Relaxed crystal structures

CoAl2Te4 (P-3m1), relaxed in r2SCAN+rVV10:
{"group": "P-3m1", "cell": {"a": 4.055, "c": 13.829}, "sites": [["Co", "1a", 0, 0, 0], ["Te", "2d", "1/3", "2/3", 0.0927], ["Al", "2d", "1/3", "2/3", 0.2793], ["Te", "2d", "2/3", "1/3", 0.3706]]}

CoAlTe (C2/m), relaxed in r2SCAN+rVV10:
{"group": "C2/m", "cell": {"a": 6.824, "b": 3.917, "c": 9.936, "beta": 91.57}, "sites": [["Co", "4i", 0.1858, 0, 0.4496], ["Al", "4i", 0.1471, 0, 0.6855], ["Te", "4i", 0.1772, 0, 0.1718]]}

CoHf2Te2 (C2/m), relaxed in r2SCAN+rVV10:
{"group": "C2/m", "cell": {"a": 6.873, "b": 3.655, "c": 9.838, "beta": 95.23}, "sites": [["Co", "2a", 0, 0, 0], ["Hf", "4i", 0.3234, 0, 0.1447], ["Te", "4i", 0.332, 0, 0.6676]]}

HfTe (P-3m1), no spin, relaxed in r2SCAN+rVV10:
{"group": "P-3m1", "cell": {"a": 3.721, "c": 9.21}, "sites": [["Hf", "2d", "1/3", "2/3", 0.1292], ["Te", "2d", "2/3", "1/3", 0.3295]]}

CoAlTe3 (R3m), relaxed in r2SCAN+rVV10:
{"group": "R3m", "cell": {"a": 3.937, "c": 29.45}, "sites": [["Co", "3a", 0, 0, 0], ["Te", "3a", 0, 0, 0.6211], ["Te", "3a", 0, 0, 0.3732], ["Al", "3a", 0, 0, 0.4614], ["Te", "3a", 0, 0, 0.839]]}

GaRhTe3 (R3m), relaxed in r2SCAN+rVV10:
{"group": "R3m", "cell": {"a": 4.056, "c": 29.084}, "sites": [["Rh", "3a", 0, 0, 0], ["Te", "3a", 0, 0, 0.6192], ["Te", "3a", 0, 0, 0.374], ["Ga", "3a", 0, 0, 0.4631], ["Te", "3a", 0, 0, 0.8391]]}

Co2Ga2Rh3Te8 (P-3m1), relaxed in r2SCAN+rVV10:
{"group": "P-3m1", "cell": {"a": 4.079, "c": 24.503}, "sites": [["Rh", "1a", 0, 0, 0], ["Te", "2d", "1/3", "2/3", 0.055], ["Co", "2c", 0, 0, 0.1109], ["Te", "2d", "2/3", "1/3", 0.1649], ["Rh", "2c", 0, 0, 0.223], ["Te", "2d", "1/3", "2/3", 0.2729], ["Ga", "2d", "1/3", "2/3", 0.3812], ["Te", "2d", "2/3", "1/3", 0.4322]]}

Co2Al3Te8 (P-3m1), relaxed in r2SCAN+rVV10:
{"group": "P-3m1", "cell": {"a": 8.044, "c": 12.87}, "sites": [["Co", "1a", 0, 0, 0], ["Co", "3e", 0.5, 0, 0], ["Te", "2d", "2/3", "1/3", 0.1014], ["Te", "6i", 0.17, 0.83, 0.0913], ["Al", "6i", 0.1608, 0.8392, 0.299], ["Te", "2d", "1/3", "2/3", 0.3808], ["Te", "6i", 0.8147, 0.1853, 0.3535]]}

CoTaTe4 (Pmn21), relaxed in r2SCAN+rVV10:
{"group": "Pmn2_1", "cell": {"a": 3.69, "b": 12.499, "c": 13.281}, "sites": [["Ta", "2a", 0, 0.0589, 0.0041], ["Ta", "2a", 0, 0.2641, 0.4962], ["Co", "2a", 0, 0.5358, 0.0037], ["Co", "2a", 0, 0.7447, 0.4939], ["Te", "2a", 0, 0.0616, 0.3894], ["Te", "2a", 0, 0.2056, 0.8617], ["Te", "2a", 0, 0.3515, 0.0896], ["Te", "2a", 0, 0.4141, 0.636], ["Te", "2a", 0, 0.5601, 0.4073], ["Te", "2a", 0, 0.6711, 0.8557], ["Te", "2a", 0, 0.8561, 0.113], ["Te", "2a", 0, 0.8785, 0.6446]]}

CoTaTe2 (Pmna), relaxed in r2SCAN+rVV10:
{"group": "Pmna", "cell": {"a": 7.804, "b": 7.389, "c": 6.259}, "sites": [["Ta", "4e", 0.2931, 0, 0], ["Co", "4h", 0, 0.1121, 0.1484], ["Te", "4g", 0.25, 0.3174, 0.25], ["Te", "4h", 0, 0.7771, 0.2475]]}

CoAlHfTe3 (P-3m1), relaxed in r2SCAN+rVV10:
{"group": "P-3m1", "cell": {"a": 4.141, "c": 21.384}, "sites": [["Te", "2d", "1/3", "2/3", 0.0772], ["Hf", "2d", "2/3", "1/3", 0.1519], ["Co", "2d", "1/3", "2/3", 0.1989], ["Te", "2c", 0, 0, 0.2411], ["Al", "2c", 0, 0, 0.3622], ["Te", "2d", "2/3", "1/3", 0.4175]]}

AlHfTe3 (P-3m1), no spin, relaxed in r2SCAN+rVV10:
{"group": "P-3m1", "cell": {"a": 4.041, "c": 21.387}, "sites": [["Te", "2d", "1/3", "2/3", 0.0779], ["Hf", "2d", "2/3", "1/3", 0.1556], ["Te", "2c", 0, 0, 0.237], ["Al", "2c", 0, 0, 0.3602], ["Te", "2d", "2/3", "1/3", 0.4194]]}

NiCo2Ta3Te6 (P31m), relaxed in r2SCAN+rVV10:
{"group": "P31m", "cell": {"a": 6.89, "c": 6.935}, "sites": [["Ni", "1a", 0, 0, 0], ["Co", "2b", "1/3", "2/3", 0.0147], ["Ta", "3c", 0.3356, 0, 0.1358], ["Te", "1a", 0, 0, 0.3759], ["Te", "2b", "1/3", "2/3", 0.3794], ["Te", "3c", 0.6636, 0, 0.8451]]}

Co3TiTa2Te6 (P31m), relaxed in r2SCAN+rVV10:
{"group": "P31m", "cell": {"a": 6.923, "c": 6.86}, "sites": [["Ti", "1a", 0, 0, 0.122], ["Ta", "2b", "1/3", "2/3", 0.1241], ["Co", "3c", 0.3355, 0, -0.0065], ["Te", "3c", 0.3319, 0, 0.3623], ["Te", "3c", 0.6692, 0, 0.838]]}

CoTa2Te6 (C2/m), relaxed in r2SCAN+rVV10:
{"group": "C2/m", "cell": {"a": 19.235, "b": 3.723, "c": 9.488, "beta": 133.93}, "sites": [["Co", "2a", 0, 0, 0], ["Ta", "4i", 0.1622, 0.5, 0.0217], ["Te", "4i", 0.1338, 0.5, 0.2566], ["Te", "4i", 0.3116, 0, 0.248], ["Te", "4i", 0.9794, 0, 0.243]]}

CoWTe4 (Pmn21), relaxed in r2SCAN:
{"group": "Pmn2_1", "cell": {"a": 3.599, "b": 12.372, "c": 13.981}, "sites": [["W", "2a", 0, 0.0566, 0.004], ["W", "2a", 0, 0.2675, 0.4918], ["Co", "2a", 0, 0.5409, -0.0019], ["Co", "2a", 0, 0.7521, 0.495], ["Te", "2a", 0, 0.0662, 0.3954], ["Te", "2a", 0, 0.196, 0.8656], ["Te", "2a", 0, 0.3555, 0.0876], ["Te", "2a", 0, 0.409, 0.6293], ["Te", "2a", 0, 0.5668, 0.4039], ["Te", "2a", 0, 0.6711, 0.8587], ["Te", "2a", 0, 0.8553, 0.1007], ["Te", "2a", 0, 0.8809, 0.6362]]}

Co3Ta2Te10 (C2/m), relaxed in r2SCAN+rVV10:
{"group": "C2/m", "cell": {"a": 31.765, "b": 3.699, "c": 12.777, "beta": 149.59}, "sites": [["Co", "2a", 0, 0, 0], ["Co", "4i", 0.1085, 0.5, 0.003], ["Ta", "4i", 0.1918, 0, 0.0156], ["Te", "4i", -0.0307, 0.5, -0.1924], ["Te", "4i", 0.1382, 0, 0.2022], ["Te", "4i", 0.0345, 0, -0.2658], ["Te", "4i", 0.267, 0.5, 0.3037], ["Te", "4i", 0.1544, 0.5, -0.225]]}
